Relaxed point defects in CdZn3O4 (P21)

Each is one defect in a periodic cell, named by the atoms that it adds and removes. Nearby atoms may have rearranged, and its site needn't be the most stable one. Unless it was free, the lattice is the bulk crystal's, which may come from another functional.

One O vacancy (Cd8O31Zn24, charge +2), relaxed in r2SCAN:
63
Lattice="-5.7678 5.2835 -6.6937 -5.7678 -5.2835 -6.6937 -5.8029 5.2835 6.6635" pbc="T T T"
O -12.081 1.96 -10.789
Zn -9.167 -0.001 -9.29
Zn -11.07 2.636 -9.276
O -9.166 1.995 -9.235
O -12.059 2.208 -7.656
Zn -8.301 -2.62 -7.581
O -8.43 -0.617 -7.556
Zn -13.965 2.672 -7.595
Zn -8.644 2.754 -7.571
O -8.913 1.989 -5.859
Zn -14.875 5.3 -5.855
Cd -5.17 -2.559 -5.769
O -5.22 -0.267 -5.766
Zn -9.11 0.002 -5.803
Cd -11.07 2.628 -5.762
O -5.227 4.777 -5.792
O -11.001 4.857 -5.757
Zn -9.097 5.316 -5.811
O -11.014 -0.454 -5.72
Cd -5.113 2.615 -5.625
Zn -8.125 -2.633 -4.186
O -8.176 -0.649 -4.175
O -13.949 4.65 -4.211
O -8.158 4.652 -4.202
Zn -12.083 5.287 -4.188
Zn -6.288 5.283 -4.197
Zn -6.317 0.013 -4.144
Zn -13.933 2.669 -4.132
Zn -8.185 2.678 -4.136
O -12.123 1.962 -3.998
O -6.367 1.975 -4.041
O -12.125 7.254 -3.947
Zn -10.813 8.036 -2.843
O -5.203 -0.688 -2.701
O -5.227 4.614 -2.7
O -10.984 4.653 -2.695
Zn -9.15 0.032 -2.566
Zn -3.392 0.037 -2.602
Zn -11.019 2.667 -2.561
Zn -9.129 5.275 -2.584
O -9.179 2.008 -2.546
O -3.412 2.015 -2.539
Zn -5.29 2.659 -2.529
O -9.11 7.274 -2.539
O -6.351 2.186 -0.975
O -8.409 -0.653 -0.877
O -2.602 -0.635 -0.873
Cd -6.301 -0.038 -0.926
O -12.129 2.364 -0.947
Zn -8.253 2.647 -0.903
O -8.402 4.619 -0.877
Cd -12.123 5.011 -0.93
Cd -6.294 5.261 -0.905
O -8.928 1.99 0.844
O -3.193 2.004 0.842
Zn -9.055 5.297 0.841
O -8.883 7.275 0.819
Cd -5.312 2.603 0.862
Zn -8.182 2.669 2.544
O -8.18 4.644 2.493
Zn -6.318 5.293 2.539
O -5.252 4.625 4.077
Cd -6.345 5.416 5.794

One Cd vacancy (Cd7O32Zn24, charge -2), relaxed in r2SCAN:
63
Lattice="-5.7678 5.2835 -6.6937 -5.7678 -5.2835 -6.6937 -5.8029 5.2835 6.6635" pbc="T T T"
O -12.056 2.003 -10.836
Zn -11.031 2.651 -9.299
Zn -9.086 -0.014 -9.213
O -9.174 1.991 -9.239
O -12.085 2.25 -7.688
Zn -8.168 -2.613 -7.589
Zn -8.267 2.618 -7.586
Zn -14.011 2.682 -7.603
O -8.501 -0.728 -7.538
Cd -5.322 -2.403 -5.965
Zn -9.014 0.01 -5.854
Cd -5.286 2.33 -5.885
O -8.936 2.003 -5.827
Cd -11.033 2.653 -5.796
Zn -14.926 5.307 -5.836
Zn -9.106 5.301 -5.798
O -10.991 -0.365 -5.745
O -5.173 -0.253 -5.725
O -5.177 4.662 -5.713
O -11.032 4.876 -5.719
O -8.146 -0.649 -4.175
Zn -6.288 0.014 -4.18
Zn -13.973 2.691 -4.162
O -13.945 4.677 -4.21
O -8.14 4.68 -4.168
Zn -6.246 5.306 -4.237
Zn -8.147 -2.645 -4.148
Zn -8.181 2.693 -4.122
Zn -12.062 5.291 -4.057
O -12.134 7.268 -4.096
O -12.143 1.997 -4.046
O -6.366 1.983 -3.997
O -5.233 -0.665 -2.667
O -10.967 4.585 -2.678
O -5.21 4.664 -2.697
Zn -9.156 0.035 -2.591
Zn -3.391 0.016 -2.566
Zn -5.257 2.706 -2.564
Zn -11.051 7.9 -2.587
O -9.186 2.019 -2.529
O -3.406 2.004 -2.549
Zn -11.102 2.691 -2.502
Zn -9.209 5.28 -2.532
O -9.16 7.288 -2.546
O -12.137 1.986 -0.996
O -6.321 2.247 -0.961
O -12.157 7.899 -1.028
O -8.391 -0.622 -0.874
Cd -6.288 0.015 -0.889
Zn -8.251 2.653 -0.894
O -8.345 4.633 -0.861
Cd -6.26 5.301 -0.92
O -2.739 -0.659 -0.844
O -9.034 2.02 0.814
O -8.892 7.283 0.815
O -3.158 1.99 0.851
Cd -5.224 2.695 0.879
Zn -9.067 5.296 0.854
Zn -8.212 2.638 2.515
O -8.162 4.634 2.515
Zn -6.301 5.323 2.536
O -5.177 4.611 3.941
Cd -6.331 5.032 5.795

One Cd vacancy (Cd7O32Zn24, charge -1, atomic moments summing to 0.9 μB), relaxed in r2SCAN:
63
Lattice="-5.7678 5.2835 -6.6937 -5.7678 -5.2835 -6.6937 -5.8029 5.2835 6.6635" pbc="T T T"
O -12.064 1.996 -10.829
Zn -11.032 2.648 -9.3
Zn -9.086 -0.009 -9.211
O -9.174 1.993 -9.238
O -12.089 2.25 -7.695
Zn -8.181 -2.614 -7.589
Zn -8.262 2.618 -7.589
Zn -14.015 2.681 -7.604
O -8.502 -0.727 -7.539
Cd -5.325 -2.42 -5.951
Zn -9.011 0.014 -5.855
Cd -5.279 2.336 -5.885
O -8.93 2.004 -5.83
Cd -11.033 2.63 -5.811
Zn -14.924 5.307 -5.836
Zn -9.1 5.3 -5.8
O -10.991 -0.352 -5.742
O -5.167 -0.265 -5.709
O -5.181 4.666 -5.707
O -11.025 4.863 -5.7
O -8.147 -0.646 -4.174
Zn -6.294 0.018 -4.172
Zn -13.98 2.694 -4.163
O -13.941 4.68 -4.205
O -8.145 4.679 -4.164
Zn -6.247 5.303 -4.229
Zn -8.155 -2.644 -4.149
Zn -8.181 2.689 -4.124
Zn -12.068 5.307 -4.076
O -12.13 7.271 -4.092
O -12.14 2.006 -4.042
O -6.364 1.981 -4
O -5.231 -0.665 -2.673
O -10.967 4.584 -2.699
O -5.206 4.658 -2.698
Zn -9.154 0.04 -2.588
Zn -3.386 0.017 -2.566
Zn -5.258 2.7 -2.562
Zn -11.047 7.911 -2.59
O -9.195 2.026 -2.533
O -3.406 2.003 -2.55
Zn -11.107 2.685 -2.507
Zn -9.193 5.281 -2.536
O -9.165 7.283 -2.547
O -12.136 2.001 -1.005
O -6.323 2.237 -0.963
O -12.152 7.895 -1.032
O -8.391 -0.622 -0.873
Cd -6.284 0.007 -0.884
Zn -8.254 2.646 -0.892
O -8.355 4.63 -0.864
Cd -6.264 5.3 -0.922
O -2.737 -0.658 -0.843
O -9.033 2.018 0.818
O -8.89 7.279 0.816
O -3.161 1.988 0.85
Cd -5.227 2.707 0.873
Zn -9.057 5.293 0.855
Zn -8.214 2.641 2.515
O -8.159 4.637 2.514
Zn -6.299 5.328 2.538
O -5.18 4.617 3.945
Cd -6.33 5.042 5.8

One Zn vacancy (Cd8O32Zn23, charge -2), relaxed in r2SCAN:
63
Lattice="-5.7678 5.2835 -6.6937 -5.7678 -5.2835 -6.6937 -5.8029 5.2835 6.6635" pbc="T T T"
O -11.222 -0.225 -12.468
O -12.135 2.002 -10.661
Zn -9.152 0.018 -9.314
O -9.17 2.02 -9.196
Zn -11.04 2.708 -9.213
Zn -8.235 -2.573 -7.605
O -12.075 2.19 -7.626
Zn -14.017 2.615 -7.581
Zn -8.187 2.626 -7.57
O -8.432 4.597 -7.554
O -8.411 -0.608 -7.541
O -8.952 2.005 -5.853
Cd -5.16 -2.994 -5.8
O -11.004 -0.493 -5.76
Zn -9.115 0.026 -5.832
Cd -11.018 2.733 -5.811
Cd -5.07 2.95 -5.814
O -11.001 4.956 -5.75
Zn -9.06 5.316 -5.835
O -5.221 -0.636 -5.72
O -8.152 -0.597 -4.231
Zn -6.247 0.003 -4.203
O -6.268 1.989 -4.152
Zn -13.945 2.632 -4.178
Zn -8.118 2.631 -4.169
O -8.21 4.618 -4.184
Zn -12.119 5.297 -4.151
Zn -8.172 -2.577 -4.146
O -12.08 1.954 -4.083
Zn -6.358 5.316 -4.113
O -13.839 4.528 -3.982
O -12.109 7.267 -4.009
O -10.99 4.634 -2.662
O -5.225 4.608 -2.684
O -5.275 -0.613 -2.607
Zn -9.177 0.002 -2.601
O -9.162 2.009 -2.582
Zn -5.253 2.633 -2.602
Zn -11.038 2.677 -2.586
Zn -9.174 5.302 -2.593
O -9.18 7.275 -2.577
Zn -3.43 0.01 -2.548
O -3.394 1.987 -2.514
Zn -11.038 7.927 -2.519
O -8.433 -0.772 -1.035
O -6.316 2.244 -1.016
O -12.133 2.256 -1.024
Zn -8.251 2.672 -0.931
O -8.382 4.678 -0.913
Cd -12.074 5.236 -0.855
Cd -6.287 5.261 -0.905
O -12.069 7.488 -0.911
Cd -6.488 0.019 -0.832
O -3.141 2.011 0.83
O -8.846 2.276 0.819
O -8.951 7.177 0.836
Cd -5.279 2.559 0.876
Zn -9.145 5.167 0.858
Zn -6.324 5.284 2.476
Zn -8.187 2.648 2.554
O -8.185 4.675 2.554
O -5.249 4.604 3.959
Cd -6.381 5.305 5.669

One interstitial O atom (Cd8O33Zn24, charge -2), relaxed in r2SCAN:
65
Lattice="-5.7678 5.2835 -6.6937 -5.7678 -5.2835 -6.6937 -5.8029 5.2835 6.6635" pbc="T T T"
O -12.074 2.003 -10.778
Zn -9.155 0.071 -9.277
Zn -11.006 2.66 -9.255
O -9.129 2.052 -9.168
O -12.001 2.132 -7.673
Zn -8.34 -2.53 -7.555
Zn -13.943 2.449 -7.602
Zn -8.146 2.74 -7.563
O -14.017 4.382 -7.575
O -8.484 -0.56 -7.526
O -8.904 2.045 -5.894
Zn -14.983 5.081 -5.945
Cd -5.132 -2.612 -5.826
Cd -5.182 2.303 -5.814
Cd -10.997 2.691 -5.83
O -10.994 4.928 -5.758
Zn -9.08 5.383 -5.821
O -10.984 -0.377 -5.679
O -5.24 -0.272 -5.713
Zn -9.07 0.077 -5.741
O -5.293 4.49 -5.623
O -14.008 4.672 -4.257
Zn -13.971 2.625 -4.153
Zn -8.106 2.733 -4.228
O -8.143 4.715 -4.236
Zn -12.129 5.315 -4.192
Zn -6.262 5.304 -4.166
Zn -8.154 -2.563 -4.132
O -8.181 -0.59 -4.1
Zn -6.305 -0.017 -4.098
O -6.345 1.948 -3.985
O -12.09 2.103 -4.05
O -12.1 7.268 -3.99
O -9.164 2.118 -2.752
O -11.03 4.658 -2.731
Zn -9.193 5.3 -2.664
O -5.167 -0.652 -2.621
O -5.216 4.679 -2.634
O -9.153 7.282 -2.581
O -3.466 2.109 -2.504
Zn -11.016 2.687 -2.512
Zn -5.343 2.724 -2.535
Zn -10.997 7.97 -2.513
Zn -3.372 0.124 -2.421
Zn -9.173 0.145 -2.335
O -12.244 2.454 -0.994
O -8.407 4.706 -1.017
O -12.108 7.408 -1.018
Cd -6.33 0.054 -0.906
O -6.419 2.268 -0.941
Zn -8.426 2.639 -0.872
Cd -12.131 5.167 -0.93
O -2.506 -0.562 -0.784
Cd -6.325 5.202 -0.836
O -9.832 1.169 -0.453
O -8.832 7.11 0.85
O -3.226 2.08 0.871
Cd -5.345 2.686 0.915
Zn -8.991 5.072 0.94
O -8.787 3.064 1.044
Zn -6.192 5.422 2.635
Zn -8.067 2.872 2.774
O -8.03 4.883 2.798
O -5.185 4.629 4.087
Cd -6.168 5.447 5.906

One interstitial O atom (Cd8O33Zn24, charge -1, atomic moments summing to 0.9 μB), relaxed in r2SCAN:
65
Lattice="-5.7678 5.2835 -6.6937 -5.7678 -5.2835 -6.6937 -5.8029 5.2835 6.6635" pbc="T T T"
O -12.088 1.984 -10.748
Zn -9.151 0.054 -9.271
O -9.14 2.038 -9.164
Zn -11.016 2.658 -9.242
O -12.03 2.171 -7.657
Zn -8.314 -2.557 -7.569
Zn -13.967 2.483 -7.605
O -14.088 4.431 -7.602
O -8.452 -0.588 -7.537
Zn -8.169 2.727 -7.549
O -8.918 2.026 -5.88
Zn -14.948 5.055 -5.896
Cd -5.242 -2.543 -5.791
Zn -9.074 0.055 -5.772
Cd -5.2 2.351 -5.81
Cd -11.003 2.697 -5.815
O -11.002 4.931 -5.767
Zn -9.081 5.362 -5.826
O -10.984 -0.406 -5.684
O -5.239 -0.262 -5.733
O -5.277 4.548 -5.653
Zn -8.129 2.714 -4.212
O -13.975 4.662 -4.232
O -8.15 4.695 -4.227
Zn -12.102 5.323 -4.185
Zn -6.268 5.291 -4.161
Zn -8.163 -2.594 -4.137
O -8.165 -0.614 -4.137
Zn -6.298 0.006 -4.109
Zn -13.963 2.625 -4.148
O -6.35 1.964 -3.987
O -12.094 2.072 -4.048
O -12.097 7.28 -3.992
O -9.167 2.069 -2.706
O -11.013 4.644 -2.721
Zn -9.183 5.312 -2.653
O -5.181 -0.657 -2.636
O -5.211 4.667 -2.639
O -9.17 7.29 -2.575
Zn -9.129 0.098 -2.455
Zn -3.382 0.103 -2.45
O -3.454 2.083 -2.512
Zn -11.02 2.679 -2.525
Zn -5.328 2.711 -2.527
Zn -11.002 7.998 -2.511
O -12.214 2.373 -0.997
O -8.39 4.714 -0.991
Cd -12.127 5.222 -0.954
O -12.113 7.447 -1.014
Cd -6.345 0.03 -0.913
O -6.408 2.252 -0.941
Zn -8.363 2.688 -0.91
O -2.53 -0.579 -0.808
Cd -6.296 5.238 -0.845
O -9.676 1.327 -0.211
O -8.854 7.15 0.847
O -3.201 2.057 0.858
Cd -5.315 2.657 0.903
Zn -9.014 5.126 0.907
O -8.83 3.059 1.055
Zn -6.208 5.398 2.611
O -8.066 4.837 2.717
Zn -8.074 2.833 2.788
O -5.19 4.672 4.106
Cd -6.196 5.429 5.91

One interstitial Cd atom (Cd9O32Zn24, charge +2), relaxed in r2SCAN:
65
Lattice="-5.7678 5.2835 -6.6937 -5.7678 -5.2835 -6.6937 -5.8029 5.2835 6.6635" pbc="T T T"
O -10.858 -0.423 -12.43
Zn -11.006 2.598 -9.334
Zn -9.092 -0.022 -9.234
O -9.125 1.963 -9.228
Zn -8.348 -2.796 -7.726
O -12.039 2.183 -7.729
Zn -13.948 2.579 -7.574
Zn -8.334 2.698 -7.563
O -14.096 4.546 -7.619
O -8.282 -0.726 -7.5
Cd -6.837 -1.677 -5.893
O -11.008 -0.492 -5.763
O -5.321 -0.103 -5.818
Zn -9.164 0.049 -5.816
O -8.94 1.987 -5.841
Cd -11.054 2.623 -5.824
Cd -5.171 2.556 -5.781
Zn -14.622 5.043 -5.822
Zn -9.066 5.322 -5.801
O -10.961 4.847 -5.748
O -6.306 -3.294 -4.205
O -8.106 -0.696 -4.207
Zn -13.896 2.567 -4.169
O -8.148 4.676 -4.169
Zn -12.008 5.229 -4.167
Zn -6.269 5.221 -4.16
Zn -8.232 2.682 -4.136
O -13.862 4.548 -4.109
Zn -8.25 -2.775 -3.961
Zn -6.256 0.213 -4.032
O -12.069 1.93 -4.026
O -6.371 2.122 -4.02
O -12.032 7.183 -3.964
O -5.208 -0.726 -2.74
O -5.171 4.671 -2.656
Zn -3.382 -0.066 -2.628
Zn -9.112 0.009 -2.575
O -3.432 1.925 -2.629
Zn -5.238 2.721 -2.555
O -10.992 4.533 -2.638
Zn -10.979 8.004 -2.567
O -9.154 1.982 -2.504
Zn -11.052 2.582 -2.498
Zn -9.159 5.174 -2.525
O -9.201 7.174 -2.437
Cd -12.092 5.633 -1.175
O -6.21 2.159 -0.985
O -12.151 7.795 -0.972
O -2.696 -0.61 -0.863
Cd -6.227 -0.06 -0.926
O -12.133 2.095 -0.895
Zn -8.106 2.595 -0.929
Cd -6.322 5.252 -0.891
O -8.396 4.539 -0.834
Cd -10.638 1.87 0.733
O -8.568 1.792 0.837
Zn -9.141 5.222 0.85
O -8.88 7.217 0.827
O -3.086 2.042 0.86
Cd -5.258 2.573 0.913
O -8.167 4.578 2.463
Zn -6.303 5.264 2.498
Zn -8.08 2.605 2.582
O -5.168 4.652 3.971
Cd -6.355 5.043 5.748

One interstitial Zn atom (Cd8O32Zn25, charge +2), relaxed in r2SCAN:
65
Lattice="-5.7678 5.2835 -6.6937 -5.7678 -5.2835 -6.6937 -5.8029 5.2835 6.6635" pbc="T T T"
O -10.9 -0.414 -12.43
Zn -10.992 2.603 -9.356
Zn -9.08 -0.031 -9.216
O -9.123 1.953 -9.216
Zn -8.26 -2.805 -7.668
O -12.04 2.209 -7.748
Zn -13.956 2.605 -7.597
Zn -8.329 2.696 -7.565
O -8.219 -0.751 -7.493
Cd -6.618 -1.659 -5.87
O -10.979 -0.454 -5.778
Zn -9.103 0.014 -5.825
O -5.304 0.046 -5.813
O -8.919 1.969 -5.842
Cd -11.053 2.566 -5.81
Cd -5.163 2.558 -5.786
Zn -14.651 5.093 -5.836
Zn -9.076 5.298 -5.811
O -10.961 4.794 -5.749
O -6.226 -3.327 -4.267
O -8.046 -0.711 -4.224
O -8.161 4.678 -4.165
Zn -12.01 5.224 -4.184
Zn -13.904 2.592 -4.149
Zn -8.233 2.683 -4.133
O -13.881 4.578 -4.134
Zn -6.28 5.157 -4.111
Zn -8.198 -2.784 -4.017
Zn -6.252 0.276 -4.011
O -12.08 1.936 -3.98
O -6.352 2.182 -3.989
O -12.102 7.189 -4.033
O -5.195 -0.712 -2.759
Zn -9.095 0.002 -2.604
Zn -3.368 -0.041 -2.635
O -3.408 1.953 -2.568
O -11.004 4.539 -2.638
O -5.159 4.655 -2.617
Zn -10.995 7.976 -2.641
O -9.156 1.972 -2.524
Zn -11.038 2.582 -2.458
Zn -5.246 2.702 -2.467
Zn -9.168 5.188 -2.525
O -9.186 7.195 -2.485
Cd -12.094 5.667 -1.185
O -12.133 7.824 -1.003
O -8.337 -0.707 -0.924
O -2.686 -0.61 -0.873
Cd -6.213 -0.091 -0.925
O -6.305 2.138 -0.937
Zn -8.219 2.58 -0.875
Cd -6.343 5.274 -0.887
O -12.014 2.055 -0.784
O -8.405 4.549 -0.836
Zn -10.817 1.591 0.792
O -8.943 1.864 0.837
Zn -9.128 5.257 0.847
O -8.852 7.255 0.826
O -3.093 2.012 0.862
Cd -5.239 2.607 0.895
Zn -8.174 2.595 2.524
O -8.164 4.584 2.452
Zn -6.304 5.271 2.483
O -5.143 4.628 3.922
Cd -6.341 5.001 5.691

O in place of one Cd atom (Cd7O33Zn24, charge -2), loosely relaxed in r2SCAN:
64
Lattice="-5.7678 5.2835 -6.6937 -5.7678 -5.2835 -6.6937 -5.8029 5.2835 6.6635" pbc="T T T"
Zn -9.137 0.038 -9.388
Zn -11.038 2.64 -9.327
O -9.158 1.998 -9.241
O -8.711 -0.975 -7.786
O -12.081 2.218 -7.72
Zn -8.194 -2.86 -7.643
Zn -8.246 2.594 -7.568
Zn -13.996 2.704 -7.624
O -7.557 -0.446 -6.921
Cd -5.439 -2.234 -6.056
Cd -5.281 2.244 -5.899
Zn -14.957 5.346 -5.855
O -8.97 2.073 -5.802
Cd -11.073 2.677 -5.824
Zn -9.1 5.272 -5.793
O -10.892 -0.346 -5.729
Zn -8.957 0.088 -5.668
O -5.159 4.596 -5.693
O -11.025 4.893 -5.732
O -5.079 -0.162 -5.617
O -13.917 4.682 -4.269
Zn -6.243 5.332 -4.278
O -6.261 -3.258 -4.201
Zn -13.978 2.698 -4.191
O -8.129 4.709 -4.158
Zn -8.128 -2.651 -4.147
Zn -6.288 0.014 -4.121
O -12.145 1.999 -4.057
Zn -8.188 2.731 -4.096
Zn -12.041 5.294 -4.066
O -12.127 7.268 -4.116
O -8.119 -0.67 -4.021
O -6.396 1.982 -3.995
O -10.941 4.577 -2.695
O -5.224 4.665 -2.728
O -5.215 -0.686 -2.636
Zn -3.371 -0.043 -2.6
O -3.435 1.943 -2.624
Zn -5.265 2.703 -2.592
Zn -11.042 7.89 -2.601
Zn -9.164 0.059 -2.517
O -9.184 2.036 -2.51
Zn -11.104 2.688 -2.516
Zn -9.188 5.286 -2.513
O -9.154 7.285 -2.55
O -12.122 1.936 -1.026
O -6.309 2.286 -0.955
O -12.143 7.902 -1.04
Cd -6.275 0.054 -0.894
Zn -8.254 2.661 -0.87
O -8.303 4.642 -0.857
Cd -6.204 5.278 -0.902
O -2.72 -0.653 -0.85
O -8.365 -0.603 -0.838
O -9.107 2.06 0.809
O -8.856 7.293 0.785
O -3.142 1.969 0.852
Cd -5.191 2.708 0.882
Zn -8.976 5.313 0.865
Zn -8.21 2.63 2.479
O -8.096 4.617 2.507
Zn -6.251 5.331 2.544
O -5.158 4.602 3.949
Cd -6.301 4.989 5.816

O in place of one Cd atom (Cd7O33Zn24, charge -4), relaxed in r2SCAN:
64
Lattice="-5.7678 5.2835 -6.6937 -5.7678 -5.2835 -6.6937 -5.8029 5.2835 6.6635" pbc="T T T"
O -10.885 -0.466 -9.574
Zn -10.956 2.591 -9.322
O -9.087 2.001 -9.239
Zn -8.998 -0.05 -9.128
O -12.025 2.248 -7.713
Zn -8.271 -2.439 -7.557
O -7.87 -0.419 -7.593
Zn -8.15 2.589 -7.601
Zn -13.94 2.677 -7.612
Cd -5.37 -2.249 -6.013
Zn -8.925 0.003 -6.011
Zn -14.902 5.347 -5.853
O -8.745 2.046 -5.821
Cd -5.244 2.364 -5.838
Cd -10.921 2.483 -5.771
O -5.149 4.696 -5.802
Zn -9.055 5.263 -5.803
O -5.069 -0.15 -5.665
O -10.955 4.737 -5.677
O -10.893 0.124 -5.633
Zn -6.208 5.388 -4.336
O -6.234 -3.204 -4.189
O -8.087 -0.603 -4.207
Zn -13.955 2.744 -4.181
O -13.89 4.73 -4.246
O -8.062 4.678 -4.157
Zn -8.1 -2.6 -4.149
Zn -6.228 0.081 -4.121
Zn -8.086 2.694 -4.088
Zn -11.992 5.253 -4.053
O -12.073 7.26 -4.106
O -12.137 2.096 -3.973
O -6.251 2.045 -3.903
O -5.167 -0.714 -2.68
Zn -3.349 0.023 -2.586
Zn -9.109 0.066 -2.622
O -9.217 2.049 -2.553
O -3.33 1.961 -2.647
O -10.867 4.666 -2.635
Zn -10.976 7.907 -2.593
Zn -11.119 2.783 -2.454
Zn -9.079 5.292 -2.528
O -9.092 7.299 -2.546
Zn -5.193 2.77 -2.365
O -6.491 1.965 -0.96
O -12.193 2.06 -0.983
O -12.046 7.944 -1.029
O -2.693 -0.677 -0.868
O -8.397 -0.635 -0.894
Cd -6.229 -0.171 -0.853
Zn -8.276 2.629 -0.887
O -8.212 4.632 -0.854
Cd -6.05 5.218 -0.922
O -4.364 3.616 -0.751
O -9.101 2.067 0.834
Zn -8.956 5.325 0.844
O -8.834 7.306 0.791
O -3.055 1.906 0.937
Cd -5.239 2.63 0.86
Zn -8.175 2.618 2.496
O -8.078 4.615 2.498
Zn -6.273 5.412 2.596
O -5.129 4.619 3.94
Cd -6.32 5.106 5.752

O in place of one Cd atom (Cd7O33Zn24, charge -1, atomic moments summing to 0.9 μB), loosely relaxed in r2SCAN:
64
Lattice="-5.7678 5.2835 -6.6937 -5.7678 -5.2835 -6.6937 -5.8029 5.2835 6.6635" pbc="T T T"
O -12.034 1.99 -10.829
Zn -9.184 0.08 -9.559
Zn -11.027 2.663 -9.291
O -9.161 1.995 -9.239
O -8.287 -0.893 -7.986
O -12.074 2.246 -7.685
Zn -8.161 -2.93 -7.607
Zn -8.247 2.574 -7.556
Zn -14.006 2.674 -7.604
O -7.858 0.017 -7.097
Cd -5.309 -2.404 -5.956
Cd -5.27 2.301 -5.882
Zn -14.93 5.314 -5.888
O -10.928 -0.436 -5.77
O -8.988 2.08 -5.764
Cd -11.082 2.763 -5.799
Zn -9.078 5.287 -5.791
O -5.171 -0.256 -5.728
O -5.161 4.637 -5.679
O -11.014 4.974 -5.725
Zn -9.125 0.157 -5.486
O -13.901 4.632 -4.317
Zn -6.264 0.007 -4.172
Zn -13.952 2.65 -4.193
Zn -6.254 5.296 -4.236
Zn -8.12 -2.665 -4.118
O -8.112 -0.67 -4.069
O -12.119 1.973 -4.057
Zn -8.161 2.737 -4.067
O -8.138 4.707 -4.146
O -12.143 7.26 -4.064
O -6.369 1.977 -4.002
Zn -12.053 5.29 -4.043
O -5.207 -0.667 -2.667
O -10.986 4.567 -2.66
O -5.192 4.646 -2.679
Zn -3.363 -0.03 -2.577
O -3.393 1.979 -2.569
Zn -5.247 2.68 -2.582
Zn -11.03 7.895 -2.583
Zn -9.161 0.046 -2.519
O -9.174 2.018 -2.51
Zn -11.087 2.674 -2.51
Zn -9.237 5.282 -2.51
O -9.152 7.277 -2.541
O -12.091 1.939 -0.992
O -6.311 2.265 -0.977
O -12.143 7.905 -1.028
O -8.37 -0.637 -0.866
Cd -6.284 0.035 -0.916
Zn -8.242 2.657 -0.882
O -8.34 4.631 -0.863
Cd -6.264 5.309 -0.907
O -2.711 -0.658 -0.839
O -9.023 2.015 0.82
Zn -9.066 5.281 0.848
O -8.878 7.256 0.8
O -3.127 2.014 0.85
Cd -5.238 2.609 0.89
Zn -8.196 2.656 2.504
O -8.134 4.635 2.5
Zn -6.278 5.305 2.518
O -5.158 4.602 3.922
Cd -6.286 4.981 5.806

O in place of one Cd atom (Cd7O33Zn24, charge -3, atomic moments summing to 0.9 μB), loosely relaxed in r2SCAN:
64
Lattice="-5.7678 5.2835 -6.6937 -5.7678 -5.2835 -6.6937 -5.8029 5.2835 6.6635" pbc="T T T"
O -10.953 -0.487 -9.57
Zn -10.972 2.617 -9.314
Zn -9.058 -0.041 -9.177
O -9.102 1.989 -9.232
O -12.027 2.224 -7.712
Zn -8.207 -2.605 -7.581
O -7.982 -0.496 -7.563
Zn -8.191 2.622 -7.59
Zn -13.932 2.706 -7.617
Cd -5.313 -2.294 -5.997
Zn -8.946 0.014 -5.915
O -8.8 2.02 -5.819
Cd -5.242 2.354 -5.845
Cd -10.958 2.496 -5.791
O -5.143 4.688 -5.785
Zn -14.894 5.332 -5.845
Zn -9.093 5.272 -5.793
O -5.096 -0.17 -5.678
O -10.941 -0.055 -5.651
O -10.983 4.742 -5.692
Zn -6.246 5.388 -4.351
O -6.233 -3.208 -4.185
O -8.095 -0.617 -4.191
Zn -13.929 2.73 -4.198
O -13.895 4.718 -4.217
O -8.096 4.678 -4.164
Zn -8.099 -2.617 -4.131
Zn -6.234 0.067 -4.124
Zn -8.092 2.698 -4.095
Zn -11.991 5.282 -4.068
O -12.056 7.278 -4.127
O -12.109 2.068 -3.987
O -6.264 2.032 -3.912
O -5.187 -0.695 -2.656
O -3.316 1.938 -2.664
Zn -3.353 -0.002 -2.595
Zn -9.111 0.062 -2.601
O -10.906 4.663 -2.628
Zn -10.996 7.889 -2.577
O -9.176 2.045 -2.532
Zn -11.079 2.77 -2.472
Zn -9.115 5.294 -2.524
O -9.101 7.303 -2.534
Zn -5.146 2.794 -2.441
O -12.144 2.041 -0.987
Cd -6.111 5.24 -0.95
O -12.086 7.903 -1.021
O -2.698 -0.659 -0.856
O -8.343 -0.599 -0.884
Cd -6.208 -0.024 -0.85
O -6.358 2.164 -0.926
Zn -8.232 2.649 -0.884
O -8.245 4.641 -0.855
O -4.159 3.693 -0.844
O -9.048 2.048 0.823
Zn -8.979 5.328 0.845
O -8.832 7.311 0.782
O -3.079 1.923 0.934
Cd -5.165 2.805 0.899
Zn -8.159 2.612 2.504
O -8.097 4.609 2.496
Zn -6.288 5.391 2.613
O -5.125 4.608 3.95
Cd -6.313 5.076 5.762

O in place of one Cd atom (Cd7O33Zn24, charge +1, atomic moments summing to 0.9 μB), loosely relaxed in r2SCAN:
64
Lattice="-5.7678 5.2835 -6.6937 -5.7678 -5.2835 -6.6937 -5.8029 5.2835 6.6635" pbc="T T T"
O -12.089 1.956 -10.762
Zn -9.124 0.049 -9.422
Zn -11.051 2.651 -9.258
O -9.175 1.988 -9.217
O -7.722 -0.766 -8.064
O -12.13 2.247 -7.674
Zn -8.114 -2.834 -7.621
Zn -14.054 2.686 -7.595
Zn -8.28 2.654 -7.586
Cd -5.325 -2.469 -5.858
Zn -14.992 5.315 -5.879
O -10.982 -0.398 -5.792
O -8.931 2.008 -5.828
Cd -5.294 2.336 -5.843
Cd -11.044 2.679 -5.843
Zn -9.075 5.357 -5.79
O -5.203 -0.301 -5.659
O -10.983 4.892 -5.653
O -5.227 4.652 -5.643
Zn -9.186 0.142 -5.477
O -13.975 4.635 -4.309
Zn -13.989 2.655 -4.193
Zn -12.177 5.342 -4.209
Zn -8.159 -2.671 -4.114
O -8.144 -0.669 -4.104
Zn -6.296 0.02 -4.109
O -12.132 2.011 -4.075
Zn -8.169 2.731 -4.115
O -8.224 4.712 -4.097
Zn -6.265 5.273 -4.143
O -12.156 7.274 -4.072
O -6.384 1.983 -3.975
O -5.224 -0.669 -2.633
Zn -3.393 0.009 -2.561
O -5.152 4.636 -2.601
Zn -11.078 7.955 -2.6
Zn -9.164 0.055 -2.52
O -3.389 2.02 -2.529
O -9.218 2.06 -2.546
Zn -11.121 2.497 -2.5
Zn -5.27 2.665 -2.528
O -11.355 4.585 -2.481
Zn -9.21 5.318 -2.486
O -9.23 7.27 -2.541
O -12.225 5.06 -1.334
O -12.159 7.92 -1.012
O -8.408 -0.625 -0.86
Cd -6.296 -0.01 -0.853
O -12.068 1.912 -0.936
O -6.353 2.217 -0.95
Zn -8.272 2.628 -0.872
O -8.437 4.606 -0.862
Cd -6.354 5.313 -0.919
O -2.722 -0.621 -0.823
O -9.041 2.008 0.835
O -3.142 2.077 0.816
O -8.923 7.25 0.806
Cd -5.258 2.651 0.875
Zn -9.103 5.284 0.866
Zn -8.232 2.662 2.515
O -8.176 4.646 2.51
Zn -6.334 5.324 2.501
O -5.193 4.66 3.92
Cd -6.302 4.976 5.825
